Relaxed structures from a DFT study of the Si vacancy at the C core of the basal 30° Shockley partial in SiC (P63mc)

They can include metastable forms and reference structures, such as a clean host or a free molecule. Learned potentials proposed many of the starting structures, and made any amorphous part.

The defect in the dipole's cell (C448Si447, charge +2), relaxed in r2SCAN:
895
Lattice="19.1785 -20.1684 -0.681 18.2296 20.1684 0.7312 0 0 12.3107" pbc="T T T"
C 10.106 -0.462 0.019
C 15.342 -0.333 0.048
Si 11.805 0.283 0.036
C 19.044 -2.834 0.148
Si 20.814 -2.2 0.125
C 17.278 -17.958 0.193
Si 20.847 -17.338 0.198
C 20.891 -5.353 0.237
Si 19.102 -4.73 0.222
C 24.429 -2.8 0.181
Si 15.473 -2.225 0.173
Si 26.207 -2.136 0.194
C 15.557 -15.434 0.285
C 20.898 -15.448 0.252
Si 19.119 -14.811 0.261
C 19.145 -12.915 0.29
C 24.503 -12.926 0.319
Si 15.586 -12.288 0.323
Si 20.928 -12.291 0.292
C 15.591 -10.4 0.321
C 20.933 -10.4 0.302
Si 17.368 -9.772 0.3
Si 22.713 -9.762 0.324
C 17.356 -7.877 0.28
C 22.703 -7.861 0.317
Si 15.577 -7.26 0.294
Si 20.916 -7.244 0.281
C 15.549 -5.369 0.263
Si 13.77 -4.754 0.303
Si 24.471 -4.695 0.276
C 13.71 -2.852 0.251
C 13.807 -12.901 0.362
C 10.256 -10.388 0.425
C 26.287 -10.4 0.388
Si 12.035 -9.774 0.373
C 12.028 -7.885 0.353
Si 10.251 -7.286 0.415
Si 26.283 -7.208 0.393
C 10.243 -5.397 0.421
C 26.278 -5.298 0.358
Si 10.216 -2.353 0.431
Si 28.07 -9.761 0.455
C 28.065 -7.852 0.479
Si 8.465 -4.807 0.51
Si 29.894 -4.696 0.544
C 31.672 -5.348 0.598
C 8.461 -2.916 0.559
C 29.94 -2.799 0.603
C 3.224 -2.847 0.669
Si 4.997 -2.232 0.661
Si 31.754 -2.19 0.69
C 5.155 -0.337 0.72
C 31.883 -0.296 0.837
Si 3.362 0.306 0.764
Si 8.62 0.319 0.846
Si 35.427 0.321 0.839
Si 30.144 0.345 0.91
C 3.449 2.193 0.878
C 30.205 2.243 1.025
Si 7.048 2.81 0.97
Si 33.744 2.845 0.962
C 7.092 4.694 1.01
Si 5.303 5.343 0.974
Si 7.11 7.869 1.048
C 8.85 2.157 1.058
Si 28.482 2.971 1.141
Si 32.021 5.375 1.068
C 10.694 7.229 1.139
C 28.493 4.827 1.162
Si 10.706 5.328 1.151
Si 26.712 5.418 1.239
C 26.71 7.297 1.23
Si 12.476 7.866 1.212
Si 28.489 7.902 1.171
C 12.466 9.76 1.219
Si 24.924 10.391 1.226
C 24.925 12.277 1.223
Si 12.471 12.928 1.25
C 24.997 2.252 1.313
C 12.499 4.691 1.265
C 23.182 4.751 1.319
Si 16.08 5.354 1.325
Si 21.406 5.371 1.339
C 16.051 7.247 1.283
C 21.383 7.262 1.307
Si 17.829 7.877 1.303
Si 23.154 7.892 1.283
C 17.817 9.765 1.292
C 23.148 9.772 1.265
Si 14.249 10.396 1.263
Si 19.595 10.396 1.292
C 14.253 12.294 1.283
C 19.601 12.29 1.3
Si 17.825 12.914 1.309
Si 23.152 12.897 1.27
C 17.852 14.804 1.34
C 23.169 14.786 1.303
Si 16.079 15.439 1.34
Si 21.404 15.425 1.339
Si 25.072 0.352 1.433
C 14.336 2.192 1.418
C 19.701 2.214 1.421
Si 12.53 2.8 1.366
Si 17.918 2.838 1.419
Si 23.224 2.863 1.367
C 17.864 4.725 1.353
C 16.135 17.335 1.401
Si 17.923 17.963 1.419
C 23.339 -0.298 1.52
Si 19.798 0.32 1.52
C 18.014 19.858 1.496
C 12.639 -0.352 1.649
C 18.038 -0.323 1.551
Si 14.436 0.303 1.58
C 19.944 -17.962 1.723
Si 18.174 -17.33 1.74
C 16.378 -2.844 1.713
C 21.724 -2.823 1.687
Si 18.142 -2.212 1.671
Si 23.499 -2.182 1.684
C 18.222 -15.44 1.794
Si 16.45 -14.806 1.823
Si 21.793 -14.813 1.802
C 21.821 -12.916 1.831
Si 18.254 -12.29 1.834
C 18.259 -10.401 1.837
Si 20.038 -9.768 1.837
C 14.692 -7.88 1.843
C 20.027 -7.872 1.822
Si 18.245 -7.254 1.812
C 18.217 -5.363 1.772
C 23.578 -5.334 1.817
Si 16.435 -4.741 1.783
Si 21.779 -4.718 1.77
C 27.205 -2.72 1.814
Si 12.823 -2.236 1.798
C 16.473 -12.912 1.853
Si 12.925 -12.276 1.912
Si 23.606 -12.29 1.855
C 12.927 -10.395 1.903
C 23.61 -10.395 1.871
Si 14.702 -9.773 1.864
Si 25.392 -9.755 1.917
C 25.385 -7.846 1.921
Si 12.913 -7.272 1.881
Si 23.595 -7.229 1.86
C 12.891 -5.38 1.862
Si 27.189 -4.652 1.903
Si 9.363 -9.778 1.973
C 9.36 -7.896 1.96
Si 7.583 -7.29 2.024
Si 28.964 -7.219 2.036
Si 11.114 -4.778 1.955
C 11.069 -2.849 1.984
C 7.588 -5.409 2.051
C 28.974 -5.315 2.052
Si 5.826 -4.764 2.112
Si 29.052 -2.157 2.143
Si 32.58 -4.72 2.161
C 5.862 -2.866 2.176
C 32.634 -2.823 2.228
Si 7.633 -2.268 2.15
Si 2.347 -2.212 2.219
Si 34.432 -2.2 2.267
C 7.761 -0.371 2.301
C 2.449 -0.317 2.285
Si 0.681 0.317 2.313
Si 5.995 0.296 2.315
Si 27.635 0.549 2.346
C 34.527 -0.305 2.366
Si 32.766 0.33 2.402
Si 4.342 2.826 2.443
C 29.275 -0.292 2.454
C 6.124 2.18 2.465
C 32.851 2.22 2.496
C 4.397 4.715 2.495
Si 31.096 2.862 2.565
C 31.129 4.752 2.613
Si 8.002 5.323 2.576
C 8.009 7.228 2.593
C 27.621 2.368 2.704
Si 9.791 2.76 2.67
C 9.797 4.663 2.65
Si 29.373 5.417 2.693
C 29.378 7.297 2.702
Si 9.793 7.864 2.664
C 9.787 9.763 2.685
Si 11.569 10.4 2.749
Si 25.852 2.916 2.822
C 25.828 4.79 2.796
Si 13.403 5.341 2.803
Si 24.056 5.394 2.842
C 13.377 7.237 2.764
C 18.72 7.254 2.848
C 24.043 7.279 2.819
Si 15.157 7.872 2.811
Si 20.494 7.882 2.844
Si 25.819 7.899 2.775
C 15.144 9.762 2.807
C 20.484 9.768 2.829
C 25.815 9.775 2.757
Si 16.925 10.396 2.829
Si 22.26 10.396 2.809
C 11.569 12.304 2.774
C 16.931 12.291 2.843
C 22.264 12.285 2.811
Si 15.151 12.918 2.832
Si 20.491 12.91 2.839
C 11.608 2.142 2.899
C 22.354 2.228 2.925
Si 15.246 2.831 2.943
Si 20.578 2.847 2.945
C 15.193 4.717 2.865
C 20.526 4.734 2.889
Si 18.748 5.361 2.885
C 15.178 14.809 2.863
C 20.514 14.798 2.871
Si 18.745 15.434 2.889
C 18.798 17.329 2.947
C 26.052 -0.247 2.987
Si 22.443 0.334 3.038
C 17.037 2.207 2.967
C 15.396 -0.333 3.101
C 20.691 -0.312 3.079
Si 17.147 0.313 3.07
C 19.041 -2.834 3.225
Si 15.489 -2.223 3.242
Si 20.81 -2.2 3.203
C 17.278 -17.956 3.27
Si 20.838 -17.331 3.278
C 20.892 -15.442 3.331
Si 19.116 -14.808 3.339
C 15.559 -5.375 3.338
C 20.89 -5.353 3.316
Si 19.101 -4.73 3.3
C 13.738 -2.866 3.318
C 24.444 -2.787 3.257
Si 26.235 -2.117 3.278
Si 11.784 0.259 3.265
C 15.558 -15.433 3.362
C 13.808 -12.902 3.44
C 19.143 -12.913 3.369
C 24.501 -12.922 3.396
Si 15.587 -12.289 3.4
Si 20.926 -12.289 3.371
C 15.592 -10.403 3.398
C 20.931 -10.398 3.38
Si 12.036 -9.778 3.45
Si 17.369 -9.773 3.377
Si 22.713 -9.762 3.403
C 12.031 -7.892 3.43
C 17.359 -7.879 3.357
C 22.702 -7.862 3.395
Si 15.582 -7.264 3.371
Si 20.915 -7.245 3.36
C 26.28 -5.298 3.434
Si 13.783 -4.762 3.377
Si 24.476 -4.689 3.353
C 10.255 -10.388 3.504
C 26.288 -10.4 3.466
Si 28.069 -9.761 3.533
Si 10.251 -7.296 3.487
Si 26.283 -7.208 3.47
C 10.243 -5.421 3.497
C 28.065 -7.851 3.557
Si 8.47 -4.805 3.588
Si 29.892 -4.697 3.627
Si 10.22 -2.324 3.615
C 31.672 -5.348 3.676
C 8.469 -2.927 3.652
C 3.213 -2.85 3.743
C 29.936 -2.801 3.693
Si 4.983 -2.228 3.732
Si 31.749 -2.185 3.775
C 5.068 -0.33 3.813
Si 3.32 0.313 3.847
C 31.864 -0.292 3.933
Si 8.589 0.272 3.89
Si 35.43 0.322 3.915
Si 30.105 0.353 4.005
C 3.432 2.202 3.959
Si 7.034 2.812 4.046
Si 33.745 2.846 4.039
C 10.217 -0.507 4.145
C 8.816 2.144 4.12
C 30.208 2.241 4.109
C 7.085 4.698 4.088
Si 5.299 5.348 4.051
Si 32.022 5.374 4.146
Si 7.11 7.868 4.125
Si 28.476 2.927 4.227
C 28.488 4.803 4.243
Si 10.705 5.314 4.214
C 10.693 7.22 4.211
Si 28.488 7.904 4.249
C 12.507 4.696 4.332
Si 26.714 5.412 4.317
C 26.71 7.293 4.307
Si 12.475 7.863 4.288
C 12.465 9.758 4.297
C 23.148 9.771 4.342
Si 14.249 10.395 4.34
Si 24.924 10.39 4.303
C 24.924 12.273 4.298
Si 12.471 12.927 4.328
Si 23.152 12.898 4.346
C 24.997 2.261 4.387
Si 12.549 2.811 4.416
Si 23.224 2.864 4.443
C 17.865 4.725 4.432
C 23.181 4.752 4.396
Si 16.082 5.355 4.401
Si 21.405 5.371 4.416
C 16.052 7.248 4.361
C 21.383 7.262 4.385
Si 17.829 7.877 4.381
Si 23.154 7.891 4.359
C 17.817 9.765 4.37
Si 19.595 10.396 4.369
C 14.252 12.293 4.361
C 19.601 12.289 4.377
Si 17.825 12.914 4.386
C 17.851 14.804 4.418
C 23.167 14.784 4.376
Si 16.079 15.439 4.417
Si 21.401 15.424 4.415
Si 25.111 0.369 4.494
C 14.361 2.196 4.485
C 19.704 2.214 4.5
Si 17.922 2.838 4.495
C 16.134 17.334 4.478
Si 17.922 17.963 4.496
C 18.041 -0.321 4.634
C 23.357 -0.289 4.581
Si 14.543 0.304 4.629
Si 19.799 0.32 4.602
C 18.016 19.859 4.573
C 12.852 -0.365 4.703
C 19.94 -17.96 4.804
Si 18.171 -17.329 4.82
Si 21.781 -4.716 4.847
C 16.378 -2.843 4.795
C 21.727 -2.819 4.762
Si 18.143 -2.21 4.751
Si 23.503 -2.174 4.756
C 18.22 -15.439 4.873
Si 16.449 -14.805 4.903
Si 21.791 -14.81 4.88
C 16.472 -12.911 4.932
C 21.82 -12.914 4.909
Si 18.253 -12.29 4.913
Si 23.606 -12.291 4.933
C 18.259 -10.401 4.917
C 23.61 -10.396 4.95
Si 14.707 -9.779 4.942
Si 20.038 -9.768 4.916
C 14.703 -7.892 4.92
C 20.027 -7.872 4.901
Si 18.244 -7.254 4.891
Si 23.595 -7.229 4.937
C 12.924 -5.418 4.938
C 18.218 -5.363 4.852
C 23.578 -5.334 4.891
Si 16.435 -4.741 4.862
C 27.196 -2.73 4.895
Si 12.872 -2.263 4.864
Si 12.926 -12.276 4.99
C 12.928 -10.395 4.982
Si 25.392 -9.756 4.995
C 9.363 -7.892 5.042
C 25.386 -7.846 4.999
Si 12.93 -7.29 4.957
Si 11.153 -4.842 5.021
Si 27.187 -4.655 4.981
C 11.166 -3.009 5.031
Si 9.365 -9.776 5.053
Si 7.582 -7.293 5.099
Si 28.963 -7.221 5.114
C 7.581 -5.42 5.121
C 28.972 -5.319 5.131
Si 5.819 -4.77 5.184
Si 32.582 -4.721 5.238
C 5.837 -2.879 5.247
Si 7.592 -2.267 5.203
Si 29.023 -2.146 5.222
C 32.639 -2.826 5.304
Si 2.344 -2.212 5.297
Si 34.435 -2.2 5.344
C 7.612 -0.37 5.31
C 2.436 -0.316 5.378
C 34.536 -0.305 5.442
Si 0.674 0.318 5.399
Si 5.925 0.3 5.388
C 29.164 -0.261 5.515
Si 32.779 0.332 5.471
C 6.108 2.184 5.544
Si 4.335 2.833 5.521
C 32.854 2.222 5.574
Si 31.1 2.864 5.64
C 4.393 4.719 5.573
Si 8.004 5.318 5.648
Si 9.804 2.753 5.708
C 9.802 4.656 5.718
C 31.13 4.753 5.691
C 8.01 7.224 5.67
Si 9.793 7.858 5.739
C 27.592 2.372 5.777
Si 29.374 5.42 5.762
C 13.375 7.234 5.843
C 29.379 7.298 5.776
C 9.787 9.759 5.762
C 25.816 9.776 5.834
Si 11.569 10.399 5.826
C 10.255 -0.512 5.881
C 11.646 2.162 5.944
Si 25.838 2.927 5.897
C 15.193 4.718 5.944
C 25.823 4.797 5.875
Si 13.402 5.338 5.877
Si 24.052 5.397 5.92
C 18.72 7.254 5.926
C 24.042 7.282 5.896
Si 15.157 7.871 5.889
Si 20.494 7.881 5.922
Si 25.818 7.899 5.852
C 15.143 9.761 5.885
C 20.484 9.767 5.906
Si 16.925 10.395 5.907
Si 22.259 10.394 5.885
C 11.568 12.303 5.852
C 16.931 12.291 5.92
C 22.263 12.283 5.887
Si 15.152 12.917 5.909
Si 20.491 12.909 5.916
C 15.179 14.808 5.941
C 20.513 14.797 5.948
C 25.945 -0.284 6.043
C 17.04 2.208 6.047
C 22.358 2.229 6.004
Si 15.252 2.835 6.013
Si 20.58 2.846 6.024
C 20.527 4.734 5.967
Si 18.749 5.361 5.963
Si 18.744 15.434 5.967
C 18.795 17.329 6.025
Si 11.882 0.281 6.133
Si 22.455 0.335 6.108
Si 27.59 0.553 6.139
C 15.414 -0.332 6.199
C 20.701 -0.311 6.157
Si 17.164 0.315 6.163
C 19.044 -2.833 6.305
C 24.428 -2.799 6.336
Si 15.495 -2.224 6.331
Si 20.815 -2.2 6.281
Si 26.207 -2.136 6.349
C 17.277 -17.957 6.35
Si 20.84 -17.332 6.357
C 15.557 -15.433 6.442
C 20.893 -15.444 6.409
Si 19.117 -14.809 6.417
C 19.144 -12.914 6.447
Si 20.927 -12.29 6.449
C 17.358 -7.878 6.437
Si 15.581 -7.262 6.449
Si 20.916 -7.244 6.437
C 15.557 -5.373 6.42
C 20.892 -5.353 6.393
Si 19.102 -4.729 6.378
Si 24.47 -4.695 6.431
C 13.737 -2.861 6.417
C 13.807 -12.902 6.519
C 24.505 -12.929 6.474
Si 15.586 -12.288 6.48
C 15.591 -10.401 6.48
C 20.932 -10.399 6.459
C 26.288 -10.403 6.544
Si 12.037 -9.777 6.529
Si 17.369 -9.773 6.456
Si 22.713 -9.762 6.481
C 12.031 -7.89 6.509
C 22.703 -7.861 6.473
Si 26.283 -7.208 6.548
C 26.278 -5.298 6.513
Si 13.78 -4.758 6.457
Si 10.236 -2.312 6.488
C 10.257 -10.39 6.582
Si 28.069 -9.763 6.61
C 28.065 -7.853 6.635
Si 10.254 -7.291 6.574
C 10.25 -5.41 6.582
Si 8.475 -4.812 6.638
Si 29.894 -4.696 6.699
C 8.489 -2.945 6.672
Si 8.695 0.247 6.741
C 31.673 -5.348 6.753
C 3.211 -2.852 6.821
C 29.941 -2.8 6.759
Si 4.981 -2.232 6.805
Si 31.755 -2.19 6.846
C 5.068 -0.336 6.914
Si 3.323 0.311 6.941
C 31.884 -0.296 6.992
Si 35.426 0.321 6.997
C 3.436 2.199 7.041
Si 30.145 0.345 7.065
Si 7.059 2.785 7.11
Si 33.744 2.846 7.118
Si 5.307 5.338 7.126
C 8.864 2.102 7.172
C 30.205 2.243 7.18
C 7.099 4.68 7.162
Si 32.02 5.375 7.225
Si 7.112 7.864 7.202
Si 28.482 2.971 7.296
C 28.493 4.827 7.317
Si 10.702 5.307 7.285
C 10.692 7.215 7.287
Si 28.489 7.902 7.327
C 12.503 4.689 7.414
Si 26.712 5.418 7.394
C 16.052 7.247 7.44
C 26.709 7.296 7.385
Si 12.474 7.861 7.365
Si 23.154 7.891 7.438
C 12.464 9.756 7.374
C 17.817 9.764 7.448
C 23.147 9.771 7.42
Si 14.249 10.394 7.418
Si 19.595 10.396 7.447
Si 24.924 10.389 7.381
C 14.252 12.292 7.438
C 24.923 12.271 7.376
Si 12.471 12.927 7.405
Si 23.151 12.894 7.422
C 24.997 2.252 7.469
Si 12.548 2.809 7.467
Si 23.224 2.863 7.524
C 17.864 4.726 7.511
C 23.182 4.751 7.475
Si 16.081 5.355 7.481
Si 21.405 5.37 7.495
C 21.383 7.262 7.463
Si 17.829 7.877 7.459
C 19.601 12.289 7.455
Si 17.825 12.914 7.464
C 17.851 14.804 7.496
C 23.164 14.776 7.451
Si 16.079 15.439 7.496
Si 21.4 15.422 7.491
Si 25.072 0.352 7.589
C 14.354 2.196 7.561
C 19.703 2.215 7.579
Si 17.921 2.84 7.576
C 16.133 17.334 7.558
Si 17.921 17.963 7.576
C 12.734 -0.352 7.741
C 18.05 -0.32 7.72
C 23.338 -0.297 7.677
Si 14.524 0.315 7.696
Si 19.806 0.321 7.683
C 18.011 19.858 7.658
C 21.724 -2.822 7.844
Si 18.148 -2.21 7.832
Si 23.499 -2.181 7.84
C 19.943 -17.962 7.882
Si 18.173 -17.33 7.898
C 18.219 -5.363 7.93
Si 16.438 -4.74 7.94
Si 21.779 -4.718 7.926
C 16.384 -2.843 7.877
Si 12.834 -2.24 7.944
C 18.222 -15.44 7.951
Si 16.45 -14.805 7.98
Si 21.799 -14.818 7.956
C 16.474 -12.911 8.01
C 21.824 -12.92 7.986
Si 18.254 -12.291 7.991
Si 23.608 -12.294 8.01
C 18.259 -10.401 7.995
C 23.61 -10.398 8.026
Si 14.7 -9.77 8.02
Si 20.038 -9.769 7.994
C 14.687 -7.873 7.998
C 20.027 -7.872 7.978
Si 12.906 -7.262 8.034
Si 18.245 -7.254 7.968
Si 23.595 -7.229 8.016
C 12.88 -5.359 8.017
C 23.578 -5.334 7.972
C 27.205 -2.72 7.969
Si 12.925 -12.275 8.068
C 12.926 -10.394 8.061
Si 9.364 -9.778 8.129
Si 25.393 -9.757 8.072
C 9.36 -7.897 8.118
C 25.385 -7.847 8.076
Si 11.097 -4.741 8.108
Si 27.189 -4.652 8.058
C 11.041 -2.759 8.128
C 7.729 -0.492 8.136
Si 7.582 -7.293 8.173
Si 28.964 -7.22 8.191
C 7.586 -5.415 8.191
C 28.974 -5.316 8.207
Si 7.622 -2.325 8.219
Si 5.818 -4.78 8.255
Si 32.58 -4.72 8.316
C 5.848 -2.895 8.311
Si 29.052 -2.157 8.299
C 32.634 -2.824 8.384
Si 2.346 -2.214 8.374
Si 34.432 -2.2 8.424
Si 6.049 0.281 8.44
C 2.439 -0.319 8.463
C 34.526 -0.305 8.524
Si 0.677 0.317 8.48
Si 27.635 0.549 8.501
C 29.275 -0.292 8.609
Si 32.765 0.33 8.559
C 6.157 2.162 8.621
Si 4.361 2.815 8.595
C 4.406 4.706 8.65
C 32.85 2.22 8.652
Si 31.096 2.861 8.721
Si 8.006 5.31 8.724
C 8.012 7.219 8.747
Si 9.788 2.712 8.778
C 9.804 4.642 8.793
C 31.129 4.751 8.769
Si 29.373 5.418 8.849
Si 9.793 7.857 8.815
C 9.787 9.758 8.839
C 27.621 2.368 8.859
C 13.374 7.232 8.92
C 29.378 7.297 8.858
Si 25.818 7.899 8.931
C 25.815 9.775 8.913
Si 11.569 10.398 8.904
C 11.568 12.303 8.929
C 11.63 2.133 9.034
Si 25.853 2.916 8.978
C 15.189 4.715 9.022
C 20.526 4.734 9.046
C 25.828 4.79 8.951
Si 13.399 5.337 8.957
Si 18.747 5.362 9.042
Si 24.056 5.394 8.998
C 18.72 7.254 9.004
C 24.043 7.28 8.974
Si 15.156 7.87 8.967
Si 20.494 7.881 9
C 15.143 9.76 8.963
C 20.484 9.767 8.984
Si 16.925 10.395 8.984
Si 22.259 10.395 8.964
C 16.93 12.291 8.998
C 22.264 12.284 8.966
Si 15.151 12.917 8.987
Si 20.491 12.909 8.995
C 15.178 14.809 9.019
C 20.514 14.797 9.027
Si 18.745 15.433 9.045
C 26.052 -0.247 9.142
C 17.031 2.206 9.125
C 22.354 2.229 9.082
Si 15.244 2.835 9.097
Si 20.577 2.847 9.103
C 18.797 17.328 9.104
C 20.693 -0.312 9.241
Si 17.149 0.313 9.236
Si 22.444 0.334 9.197
Si 12.061 0.363 9.243
C 15.381 -0.33 9.269
C 17.278 -17.957 9.427
Si 20.849 -17.339 9.432
C 19.043 -2.833 9.386
C 24.445 -2.787 9.412
Si 15.486 -2.225 9.402
Si 20.812 -2.2 9.362
Si 26.235 -2.117 9.433
C 15.558 -15.433 9.518
C 20.9 -15.449 9.485
Si 19.12 -14.812 9.494
C 19.146 -12.916 9.524
Si 20.929 -12.293 9.526
C 20.933 -10.401 9.536
Si 17.368 -9.772 9.533
C 17.356 -7.876 9.513
Si 15.577 -7.26 9.527
Si 20.916 -7.245 9.515
C 15.552 -5.369 9.495
C 20.891 -5.353 9.472
Si 13.775 -4.754 9.532
Si 19.101 -4.73 9.457
Si 24.477 -4.689 9.508
C 13.724 -2.855 9.479
C 13.808 -12.901 9.596
C 24.504 -12.928 9.552
Si 15.586 -12.287 9.556
C 15.59 -10.398 9.554
C 26.288 -10.402 9.62
Si 12.035 -9.773 9.605
Si 22.713 -9.763 9.558
C 12.027 -7.883 9.585
C 22.703 -7.863 9.55
Si 10.249 -7.286 9.64
Si 26.283 -7.208 9.625
C 10.235 -5.399 9.648
C 26.28 -5.298 9.589
C 10.256 -10.387 9.66
Si 28.07 -9.763 9.687
C 28.065 -7.853 9.711
Si 8.459 -4.818 9.725
C 31.672 -5.348 9.831
Si 29.892 -4.697 9.782
C 8.423 -2.935 9.779
C 29.936 -2.801 9.849
Si 10.112 -2.229 9.781
C 3.223 -2.849 9.895
Si 4.998 -2.24 9.866
Si 31.749 -2.185 9.93
C 5.141 -0.347 9.961
Si 3.358 0.304 10.003
C 31.863 -0.292 10.089
Si 35.428 0.321 10.074
C 3.452 2.19 10.112
Si 30.104 0.353 10.16
Si 7.068 2.79 10.195
Si 33.744 2.846 10.195
C 7.095 4.693 10.243
Si 5.307 5.34 10.204
C 30.208 2.241 10.264
C 8.891 2.358 10.331
Si 32.022 5.375 10.302
Si 7.112 7.865 10.279
Si 28.476 2.927 10.383
C 28.488 4.803 10.399
Si 10.697 5.31 10.369
C 10.69 7.216 10.364
Si 12.473 7.86 10.443
Si 28.488 7.905 10.405
C 24.997 2.261 10.543
C 12.497 4.69 10.488
Si 26.714 5.413 10.472
C 16.051 7.246 10.517
C 21.383 7.263 10.54
C 26.711 7.294 10.463
Si 17.829 7.877 10.537
Si 23.154 7.892 10.515
C 12.464 9.756 10.452
C 17.816 9.764 10.525
C 23.148 9.773 10.498
Si 14.248 10.394 10.496
Si 19.595 10.396 10.525
Si 24.924 10.391 10.459
C 14.252 12.292 10.516
C 19.601 12.289 10.533
C 24.926 12.276 10.455
Si 12.471 12.927 10.483
Si 17.825 12.914 10.542
Si 23.152 12.893 10.502
C 23.168 14.779 10.531
Si 25.112 0.369 10.65
C 14.339 2.19 10.643
Si 12.537 2.817 10.604
Si 23.224 2.864 10.598
C 17.862 4.724 10.589
C 23.182 4.752 10.552
Si 16.079 5.353 10.56
Si 21.406 5.371 10.572
C 17.852 14.804 10.574
Si 16.08 15.439 10.573
Si 21.403 15.423 10.568
C 16.135 17.334 10.635
C 23.359 -0.289 10.737
C 19.698 2.214 10.657
Si 17.915 2.838 10.655
Si 17.923 17.962 10.653
C 18.013 19.857 10.735
C 12.693 -0.367 10.824
C 18.029 -0.321 10.798
Si 14.496 0.306 10.784
Si 19.794 0.32 10.762
C 21.729 -2.82 10.918
Si 18.139 -2.211 10.91
Si 23.504 -2.174 10.912
C 19.948 -17.964 10.957
Si 18.175 -17.332 10.974
C 18.223 -15.442 11.028
Si 21.8 -14.821 11.035
Si 18.243 -7.253 11.046
C 18.214 -5.362 11.007
C 23.579 -5.334 11.046
Si 16.431 -4.739 11.018
Si 21.782 -4.717 11.002
C 16.37 -2.84 10.953
Si 12.831 -2.271 11.011
Si 16.451 -14.806 11.057
C 16.474 -12.911 11.087
C 21.825 -12.922 11.064
Si 12.925 -12.274 11.145
Si 18.254 -12.291 11.067
Si 23.608 -12.292 11.088
C 12.926 -10.392 11.137
C 18.259 -10.401 11.071
C 23.61 -10.397 11.104
Si 14.703 -9.773 11.097
Si 20.038 -9.769 11.071
Si 25.393 -9.756 11.149
C 14.693 -7.881 11.075
C 20.025 -7.872 11.055
Si 12.917 -7.274 11.112
Si 23.596 -7.229 11.092
C 12.898 -5.388 11.092
Si 27.187 -4.655 11.136
C 27.196 -2.73 11.05
C 9.278 -0.556 11.121
Si 9.365 -9.774 11.207
C 9.363 -7.886 11.194
C 25.386 -7.846 11.154
Si 11.123 -4.8 11.169
C 11.093 -2.918 11.186
Si 7.582 -7.291 11.256
Si 28.963 -7.221 11.269
C 7.585 -5.408 11.282
C 28.972 -5.319 11.286
Si 5.816 -4.782 11.34
Si 7.587 -2.359 11.348
Si 32.582 -4.721 11.393
C 5.831 -2.878 11.404
Si 29.022 -2.146 11.378
C 32.639 -2.826 11.459
Si 2.356 -2.214 11.451
Si 34.435 -2.2 11.5
C 7.886 -0.392 11.479
C 2.46 -0.319 11.528
Si 6.05 0.275 11.488
C 34.533 -0.306 11.598
Si 0.686 0.315 11.552
Si 32.777 0.331 11.627
C 29.163 -0.261 11.67
C 6.162 2.152 11.694
C 32.854 2.221 11.729
Si 4.357 2.809 11.671
C 4.409 4.701 11.727
Si 31.1 2.864 11.795
C 31.13 4.753 11.846
Si 8.004 5.326 11.807
C 8.009 7.229 11.827
C 27.592 2.372 11.932
Si 9.816 2.797 11.913
C 9.807 4.692 11.9
Si 29.374 5.42 11.917
C 29.379 7.298 11.932
Si 9.793 7.859 11.896
C 9.787 9.76 11.917
C 25.823 4.797 12.031
Si 13.396 5.336 12.042
C 13.372 7.232 11.998
Si 15.155 7.87 12.044
Si 25.819 7.9 12.008
C 15.142 9.76 12.041
C 25.816 9.778 11.99
Si 11.569 10.399 11.981
Si 22.26 10.395 12.042
C 11.568 12.303 12.007
C 22.265 12.285 12.045
C 11.628 2.163 12.126
Si 25.838 2.927 12.053
C 15.186 4.712 12.1
C 20.527 4.734 12.122
Si 18.748 5.361 12.119
Si 24.053 5.398 12.075
C 18.72 7.254 12.081
C 24.042 7.283 12.052
Si 20.494 7.882 12.077
C 20.484 9.767 12.062
Si 16.925 10.395 12.062
C 16.93 12.29 12.076
Si 15.151 12.917 12.064
Si 20.492 12.91 12.073
C 15.179 14.808 12.096
C 20.516 14.8 12.105
Si 18.747 15.434 12.122
C 25.946 -0.284 12.198
C 17.024 2.205 12.204
C 22.357 2.229 12.158
Si 15.235 2.828 12.185
Si 20.578 2.846 12.179
C 18.803 17.33 12.181
C 20.7 -0.312 12.311
Si 17.125 0.313 12.317
Si 22.455 0.335 12.263
Si 27.59 0.553 12.295
